Relaxed structures: Pm-3m YAg(111) on Fd-3m Si(111)

4 cells of YAg(111) on 7 of Si(111), with [01-1] along [2-31]; the film is strained by −0.5% and −0.5% in the plane and +0.5% along its normal. The learned potential PET-MAD placed the film on the substrate, for up to three pairs of terminations. DFT then relaxed up to 6 Å on each side of the interface, with the rest of the substrate held and the rest of the film rigid, and the same atoms of each slab alone.

The interface (24 Ag, 7 H, 112 Si and 24 Y atoms), relaxed in r2SCAN+rVV10:
167
Lattice="-1.9202 9.9774 0 -7.6806 -6.6516 0 0 0 50.4" pbc="T T F"
H -5.749 -3.32 6.577
H -7.669 0.006 6.577
H -3.829 0.006 6.577
H -9.589 3.332 6.577
H -5.749 3.332 6.577
H -1.909 3.332 6.577
H -3.829 6.657 6.577
Si -5.752 -3.322 8.071
Si -7.672 0.004 8.071
Si -3.832 0.004 8.071
Si -9.592 3.33 8.071
Si -5.752 3.33 8.071
Si -1.911 3.33 8.071
Si -3.832 6.655 8.071
Si -7.673 -2.215 8.827
Si -3.833 -2.215 8.827
Si -5.753 1.111 8.827
Si -1.913 1.111 8.827
Si -7.673 4.437 8.827
Si -3.833 4.437 8.827
Si -1.912 7.763 8.827
Si -7.671 -2.214 11.177
Si -3.831 -2.214 11.177
Si -5.751 1.112 11.177
Si -1.911 1.112 11.177
Si -7.671 4.438 11.177
Si -3.831 4.438 11.177
Si -1.911 7.764 11.177
Si -7.671 -4.431 11.956
Si -5.751 -1.106 11.956
Si -1.911 -1.106 11.956
Si -7.671 2.22 11.956
Si -3.831 2.22 11.956
Si -5.751 5.546 11.956
Si -1.91 5.546 11.956
Si -7.681 -4.434 14.303
Si -5.76 -1.109 14.303
Si -1.92 -1.109 14.303
Si -7.681 2.217 14.303
Si -3.84 2.217 14.303
Si -5.76 5.543 14.303
Si -1.92 5.543 14.303
Si -5.76 -3.326 15.087
Si -7.681 0 15.087
Si -3.84 0 15.087
Si 0 0 15.087
Si -5.76 3.326 15.087
Si -1.92 3.326 15.087
Si -3.84 6.652 15.087
Si -5.76 -3.326 17.438
Si -7.681 0 17.438
Si -3.84 0 17.438
Si 0 0 17.438
Si -5.76 3.326 17.438
Si -1.92 3.326 17.438
Si -3.84 6.652 17.438
Si -7.681 -2.217 18.222
Si -3.84 -2.217 18.222
Si -5.76 1.109 18.222
Si -1.92 1.109 18.222
Si -7.681 4.434 18.222
Si -3.84 4.434 18.222
Si -1.92 7.76 18.222
Si -7.681 -2.217 20.574
Si -3.84 -2.217 20.574
Si -5.76 1.109 20.574
Si -1.92 1.109 20.574
Si -7.681 4.434 20.574
Si -3.84 4.434 20.574
Si -1.92 7.76 20.574
Si -7.681 -4.434 21.358
Si -5.76 -1.109 21.358
Si -1.92 -1.109 21.358
Si -7.681 2.217 21.358
Si -3.84 2.217 21.358
Si -5.76 5.543 21.358
Si -1.92 5.543 21.358
Si -7.681 -4.434 23.709
Si -5.76 -1.109 23.709
Si -1.92 -1.109 23.709
Si -7.681 2.217 23.709
Si -3.84 2.217 23.709
Si -5.76 5.543 23.709
Si -1.92 5.543 23.709
Si -5.76 -3.326 24.493
Si -7.681 0 24.493
Si -3.84 0 24.493
Si 0 0 24.493
Si -5.76 3.326 24.493
Si -1.92 3.326 24.493
Si -3.84 6.652 24.493
Si -0.004 0 26.85
Si -5.8 3.339 26.833
Si -1.917 3.288 26.832
Si -3.815 6.676 26.831
Si -5.78 -3.355 26.864
Si -7.701 0.027 26.864
Si -3.813 0.001 26.865
Si -3.843 4.435 27.473
Si -7.705 -2.205 27.596
Si -3.845 -2.243 27.593
Si -5.743 1.12 27.597
Si -1.892 1.093 27.705
Si -7.711 4.413 27.706
Si -1.926 7.793 27.704
Si -3.841 4.434 29.761
Si -3.87 -2.332 29.924
Si -7.767 -2.135 29.929
Si -5.659 1.141 29.93
Si -1.88 1.126 30.087
Si -7.691 4.382 30.088
Si -1.964 7.791 30.084
Si -5.76 -1.109 30.742
Si -3.708 2.379 30.82
Si -5.688 5.336 30.825
Si -2.134 5.581 30.826
Si -7.624 -4.273 30.958
Si -2.093 -1.141 30.961
Si -7.58 2.082 30.965
Y -0.008 0.008 32.452
Y -4.248 -2.734 32.769
Y -7.927 -1.617 32.784
Y -5.111 1.015 32.778
Ag -3.84 4.417 32.822
Ag -6.831 -4.111 33.821
Ag -2.615 -0.549 33.801
Ag -7.827 1.331 33.79
Y -2.916 6.888 34.549
Y -2.163 2.385 34.572
Y -6.437 3.996 34.571
Y -5.758 -1.082 35.126
Ag -1.917 9.96 35.387
Ag -4.865 1.742 35.887
Ag -0.971 4.88 35.876
Ag -5.663 6.675 35.867
Y -2.729 -0.532 36.745
Y -7.794 1.199 36.74
Y -6.749 -4.035 36.752
Y -3.833 4.434 36.894
Ag -5.754 -1.121 37.875
Ag -1.914 2.205 37.875
Ag -6.714 3.868 37.875
Ag -2.874 7.194 37.875
Y -8.635 -1.675 38.923
Y -4.794 1.651 38.923
Y -9.595 3.314 38.923
Y -5.754 6.64 38.923
Ag -6.718 -3.892 40.019
Ag -2.877 -0.566 40.019
Ag -7.678 1.097 40.019
Ag -3.837 4.423 40.019
Y -5.756 -1.121 40.971
Y -1.916 2.204 40.971
Y -6.716 3.867 40.971
Y -2.876 7.193 40.971
Ag -8.637 -1.675 42.045
Ag -4.797 1.651 42.045
Ag -9.597 3.314 42.045
Ag -5.757 6.639 42.045
Y -6.716 -3.891 43.103
Y -2.876 -0.565 43.103
Y -7.676 1.097 43.103
Y -3.836 4.423 43.103
Ag -5.758 -1.117 43.824
Ag -1.917 2.209 43.824
Ag -6.718 3.872 43.824
Ag -2.878 7.198 43.824

The strained slab of Pm-3m YAg(111) alone (24 Ag and 24 Y atoms), relaxed in r2SCAN+rVV10:
48
Lattice="-1.9202 9.9774 0 -7.6806 -6.6516 0 0 0 25.6" pbc="T T F"
Y -5.718 6.625 7.25
Y -4.78 1.707 7.251
Y -9.588 3.323 7.255
Y -0.991 4.992 7.251
Ag -6.709 -3.876 8.257
Ag -2.872 -0.554 8.26
Ag -7.668 1.108 8.263
Ag -3.83 4.434 8.283
Y -5.745 -1.096 9.268
Y -1.905 2.232 9.287
Y -6.704 3.894 9.289
Y -2.865 7.217 9.291
Ag -3.827 -3.314 10.278
Ag -8.623 -1.653 10.28
Ag -4.786 1.671 10.276
Ag -9.587 3.335 10.283
Y -6.704 -3.873 11.363
Y -2.868 -0.55 11.362
Y -7.663 1.111 11.363
Y -3.825 4.438 11.37
Ag -5.748 -1.116 12.401
Ag -1.907 2.21 12.401
Ag -6.708 3.873 12.401
Ag -2.867 7.199 12.401
Y -8.628 -1.67 13.449
Y -4.788 1.656 13.449
Y -9.588 3.319 13.449
Y -5.748 6.644 13.449
Ag -6.711 -3.887 14.545
Ag -2.871 -0.561 14.545
Ag -7.671 1.102 14.545
Ag -3.831 4.427 14.545
Y -5.75 -1.117 15.497
Y -1.909 2.209 15.497
Y -6.71 3.872 15.497
Y -2.869 7.198 15.497
Ag -8.631 -1.67 16.572
Ag -4.79 1.655 16.572
Ag -9.591 3.318 16.572
Ag -5.75 6.644 16.572
Y -6.71 -3.887 17.629
Y -2.869 -0.561 17.629
Y -7.67 1.102 17.629
Y -3.829 4.428 17.629
Ag -5.751 -1.112 18.351
Ag -1.911 2.214 18.351
Ag -6.711 3.877 18.351
Ag -2.871 7.202 18.351

The interface (24 Ag, 7 H, 112 Si and 24 Y atoms), relaxed in r2SCAN+rVV10:
167
Lattice="-1.9202 9.9774 0 -7.6806 -6.6516 0 0 0 50.4" pbc="T T F"
H -5.749 -3.32 6.604
H -7.669 0.006 6.604
H -3.829 0.006 6.604
H -9.589 3.332 6.604
H -5.749 3.332 6.604
H -1.909 3.332 6.604
H -3.829 6.657 6.604
Si -5.752 -3.322 8.097
Si -7.672 0.004 8.097
Si -3.832 0.004 8.097
Si -9.592 3.33 8.097
Si -5.752 3.33 8.097
Si -1.911 3.33 8.097
Si -3.832 6.655 8.097
Si -7.673 -2.215 8.854
Si -3.833 -2.215 8.854
Si -5.753 1.111 8.854
Si -1.913 1.111 8.854
Si -7.673 4.437 8.854
Si -3.833 4.437 8.854
Si -1.912 7.763 8.854
Si -7.671 -2.214 11.203
Si -3.831 -2.214 11.203
Si -5.751 1.112 11.203
Si -1.911 1.112 11.203
Si -7.671 4.438 11.203
Si -3.831 4.438 11.203
Si -1.911 7.764 11.203
Si -7.671 -4.431 11.982
Si -5.751 -1.106 11.982
Si -1.911 -1.106 11.982
Si -7.671 2.22 11.982
Si -3.831 2.22 11.982
Si -5.751 5.546 11.982
Si -1.91 5.546 11.982
Si -7.681 -4.434 14.329
Si -5.76 -1.109 14.329
Si -1.92 -1.109 14.329
Si -7.681 2.217 14.329
Si -3.84 2.217 14.329
Si -5.76 5.543 14.329
Si -1.92 5.543 14.329
Si -5.76 -3.326 15.113
Si -7.681 0 15.113
Si -3.84 0 15.113
Si 0 0 15.113
Si -5.76 3.326 15.113
Si -1.92 3.326 15.113
Si -3.84 6.652 15.113
Si -5.76 -3.326 17.465
Si -7.681 0 17.465
Si -3.84 0 17.465
Si 0 0 17.465
Si -5.76 3.326 17.465
Si -1.92 3.326 17.465
Si -3.84 6.652 17.465
Si -7.681 -2.217 18.248
Si -3.84 -2.217 18.248
Si -5.76 1.109 18.248
Si -1.92 1.109 18.248
Si -7.681 4.434 18.248
Si -3.84 4.434 18.248
Si -1.92 7.76 18.248
Si -7.681 -2.217 20.6
Si -3.84 -2.217 20.6
Si -5.76 1.109 20.6
Si -1.92 1.109 20.6
Si -7.681 4.434 20.6
Si -3.84 4.434 20.6
Si -1.92 7.76 20.6
Si -7.681 -4.434 21.384
Si -5.76 -1.109 21.384
Si -1.92 -1.109 21.384
Si -7.681 2.217 21.384
Si -3.84 2.217 21.384
Si -5.76 5.543 21.384
Si -1.92 5.543 21.384
Si -7.681 -4.434 23.736
Si -5.76 -1.109 23.736
Si -1.92 -1.109 23.736
Si -7.681 2.217 23.736
Si -3.84 2.217 23.736
Si -5.76 5.543 23.736
Si -1.92 5.543 23.736
Si -5.76 -3.326 24.52
Si -7.681 0 24.52
Si -3.84 0 24.52
Si 0 0 24.52
Si -5.76 3.326 24.52
Si -1.92 3.326 24.52
Si -3.84 6.652 24.52
Si -5.767 -3.327 26.878
Si -7.685 -0.003 26.879
Si -3.847 -0.003 26.879
Si -0.005 -0.002 26.861
Si -5.782 3.307 26.877
Si -1.904 3.317 26.875
Si -3.852 6.671 26.877
Si -1.917 1.095 27.65
Si -3.845 4.432 27.56
Si -7.672 -2.213 27.679
Si -3.86 -2.211 27.679
Si -5.766 1.088 27.683
Si -7.698 4.429 27.65
Si -1.919 7.769 27.651
Si -3.85 4.435 29.874
Si -7.677 -2.172 30.047
Si -3.896 -2.231 30.046
Si -1.932 1.068 30.008
Si -7.721 4.449 30.008
Si -1.898 7.777 30.009
Si -5.737 1.071 30.053
Si -7.734 -4.413 30.832
Si -1.931 -1.165 30.839
Si -7.644 2.238 30.846
Si -3.799 2.241 30.816
Si -5.774 5.489 30.807
Si -1.974 5.573 30.811
Si -5.768 -1.115 31.128
Ag -3.881 4.43 32.574
Ag -6.035 -4.087 32.75
Ag -3.057 0.166 32.757
Ag -8.235 0.575 32.757
Y -0.017 -0.009 32.997
Y -3.406 -2.875 33.131
Y -8.512 -2.318 33.125
Y -5.436 1.811 33.131
Ag -5.803 -1.126 33.793
Ag -6.77 4.085 34.616
Ag -2.709 7.187 34.649
Ag -2.042 2.051 34.653
Y -3.844 4.428 35.529
Y -6.688 -3.794 35.6
Y -2.995 -0.57 35.597
Y -7.641 1.032 35.597
Ag -0.021 0.003 36.305
Ag -4.79 1.719 36.549
Ag -1.027 4.992 36.533
Ag -5.731 6.607 36.531
Y -5.763 -1.093 37.605
Y -1.923 2.233 37.605
Y -6.723 3.896 37.605
Y -2.883 7.222 37.605
Ag -6.723 -3.864 38.653
Ag -2.883 -0.538 38.653
Ag -7.683 1.125 38.653
Ag -3.843 4.451 38.653
Y -7.682 -6.635 39.711
Y -3.842 -3.309 39.711
Y -8.642 -1.646 39.711
Y -4.802 1.679 39.711
Ag -5.766 -1.087 40.823
Ag -1.926 2.238 40.823
Ag -6.726 3.901 40.823
Ag -2.886 7.227 40.823
Y -6.729 -3.864 41.805
Y -2.889 -0.538 41.805
Y -7.689 1.125 41.805
Y -3.849 4.451 41.805
Ag -3.853 -3.306 42.755
Ag -0.012 0.02 42.755
Ag -4.813 1.683 42.755
Ag -0.972 5.008 42.755
Y -5.774 -1.088 43.805
Y -1.934 2.238 43.805
Y -6.734 3.901 43.805
Y -2.894 7.227 43.805

The strained slab of Pm-3m YAg(111) alone (24 Ag and 24 Y atoms), relaxed in r2SCAN+rVV10:
48
Lattice="-1.9202 9.9774 0 -7.6806 -6.6516 0 0 0 25.6" pbc="T T F"
Ag -6.747 -3.888 7.303
Ag -2.907 -0.562 7.303
Ag -7.706 1.1 7.304
Ag -3.869 4.43 7.302
Y -3.87 -3.339 7.929
Y -0.029 -0.014 7.926
Y -4.828 1.651 7.927
Y -0.99 4.974 7.927
Ag -5.792 -1.12 8.957
Ag -1.948 2.202 8.965
Ag -6.751 3.865 8.958
Ag -2.909 7.192 8.96
Y -6.749 -3.893 10.119
Y -2.911 -0.569 10.119
Y -7.71 1.095 10.119
Y -3.871 4.421 10.119
Ag -0.031 -0.011 11.048
Ag -4.829 1.651 11.05
Ag -0.99 4.976 11.048
Ag -3.869 -3.338 11.053
Y -5.79 -1.118 12.148
Y -1.949 2.208 12.148
Y -6.75 3.871 12.148
Y -2.909 7.196 12.148
Ag -6.75 -3.89 13.196
Ag -2.909 -0.564 13.196
Ag -7.71 1.099 13.196
Ag -3.869 4.425 13.196
Y -3.868 -3.335 14.254
Y -0.028 -0.009 14.254
Y -4.828 1.654 14.254
Y -0.988 4.979 14.254
Ag -5.793 -1.113 15.366
Ag -1.952 2.213 15.366
Ag -6.753 3.876 15.366
Ag -2.912 7.202 15.366
Y -6.755 -3.889 16.349
Y -2.915 -0.563 16.349
Y -7.715 1.1 16.349
Y -3.875 4.425 16.349
Ag -3.879 -3.332 17.299
Ag -0.039 -0.006 17.299
Ag -4.839 1.657 17.299
Ag -0.999 4.983 17.299
Y -5.8 -1.113 18.348
Y -1.96 2.213 18.348
Y -6.76 3.876 18.348
Y -2.92 7.201 18.348
